Relaxed structures from a DFT study of these cases:
- the sublimation Ga2(mmp)2Cl4(s) → Ga2(mmp)2Cl4(g); molecular crystal, 2 formula units per primitive cell
- the sublimation 1/2 Ga2(mmp)2Cl4(s) → GaC5Cl2H11O2(g); molecular crystal, 2 formula units per primitive cell
- gaseous Ga2(mmp)2Cl4 in the saturated vapor over solid Ga2(mmp)2Cl4; molecular crystal, 2 formula units per primitive cell
- gaseous GaC5Cl2H11O2 in the saturated vapor over solid Ga2(mmp)2Cl4; molecular crystal, 2 formula units per primitive cell
- gaseous GaC5Cl2H11O2, the monomer of Ga2(mmp)2Cl4; 2 formula units per primitive cell

They can include metastable forms, forms that only their symmetry keeps from distorting, and reference structures, such as a clean host or a free molecule. Many lattices were held, and may come from another functional.

The crystal (GaC5Cl2H11O2), relaxed in rev-vdW-DF2 with the lattice free:
{"group": "P2_1/c", "cell": {"a": 8.394, "b": 13.757, "c": 9.205, "beta": 122.04}, "sites": [["C", "4e", 0.1252, 0.2008, 0.4063], ["C", "4e", 0.1387, 0.7348, 0.5849], ["C", "4e", 0.2532, 0.641, 0.6298], ["C", "4e", 0.3634, 0.622, 0.8228], ["C", "4e", 0.3813, 0.6437, 0.5597], ["Cl", "4e", 0.1217, 0.0435, 0.7313], ["Cl", "4e", 0.3788, 0.1251, 0.1862], ["Ga", "4e", 0.1174, 0.07, 0.9632], ["H", "4e", 0.0398, 0.1388, 0.3283], ["H", "4e", 0.0704, 0.7475, 0.9473], ["H", "4e", 0.2028, 0.181, 0.5429], ["H", "4e", 0.2227, 0.2232, 0.3673], ["H", "4e", 0.2272, 0.7033, 0.1617], ["H", "4e", 0.269, 0.6162, 0.8716], ["H", "4e", 0.2998, 0.6528, 0.4197], ["H", "4e", 0.4437, 0.554, 0.852], ["H", "4e", 0.4622, 0.6822, 0.8898], ["H", "4e", 0.4633, 0.5761, 0.5914], ["H", "4e", 0.4812, 0.7045, 0.6181], ["O", "4e", 0.0034, 0.217, 0.8747], ["O", "4e", 0.1121, 0.5652, 0.5409]]}

A free molecule (10 C, 4 Cl, 2 Ga, 22 H and 4 O atoms), relaxed in rev-vdW-DF2:
42
pbc="F F F"
H 0.882 -2.453 3.914
H 1.306 -3.654 2.644
H -0.194 -3.877 3.616
H -0.882 2.453 -3.914
H -1.306 3.654 -2.644
H 0.194 3.877 -3.616
H -3.035 -1.602 -0.4
H -3.442 -2.597 1.027
H -1.874 -2.82 0.197
H -2.554 0.815 2.449
H -3.817 -0.458 2.45
H -3.503 0.486 0.975
H 3.035 1.602 0.4
H 3.442 2.597 -1.027
H 1.874 2.82 -0.197
H 2.554 -0.815 -2.449
H 3.817 0.458 -2.45
H 3.503 -0.486 -0.975
H -0.985 -0.878 3.335
H -2.052 -2.327 3.156
H 0.985 0.878 -3.335
H 2.052 2.327 -3.156
Cl 2.323 -0.54 2.085
Cl 1.214 -2.901 -0.587
Cl -2.323 0.54 -2.085
Cl -1.214 2.901 0.587
O -0.235 -2.415 2.141
O 0.235 2.415 -2.141
O -0.914 -0.353 0.714
O 0.914 0.353 -0.714
C 0.482 -3.141 3.152
C -0.482 3.141 -3.152
C -2.626 -2.077 0.501
C -3.028 0.023 1.852
C 2.626 2.077 -0.501
C 3.028 -0.023 -1.852
C -1.348 -1.654 2.635
C 1.348 1.654 -2.635
C -2.006 -1.016 1.41
C 2.006 1.016 -1.41
Ga 0.827 -1.138 0.614
Ga -0.827 1.138 -0.614

A free molecule (5 C, 2 Cl, 1 Ga, 11 H and 2 O atoms), relaxed in rev-vdW-DF2:
21
pbc="F F F"
H 1.012 -2.777 0.825
H 2.618 -1.964 0.795
H 1.83 -2.435 -0.753
H -0.354 2.717 -0.881
H -0.108 1.505 -2.172
H 1.084 1.668 -0.85
H -2.831 0.031 0.021
H -2.416 0.427 -1.679
H -2.661 1.731 -0.484
H -0.904 -1.465 0.042
H -0.091 -0.984 -1.503
Cl 0.596 -1.011 3.524
Cl 2.637 1.579 1.981
O -0.687 1.028 1.141
O 1.057 -0.769 0.22
C 1.661 -2.08 0.273
C 0.011 1.703 -1.094
C -2.265 0.716 -0.627
C -0.241 -0.726 -0.442
C -0.785 0.698 -0.253
Ga 0.835 0.407 1.917
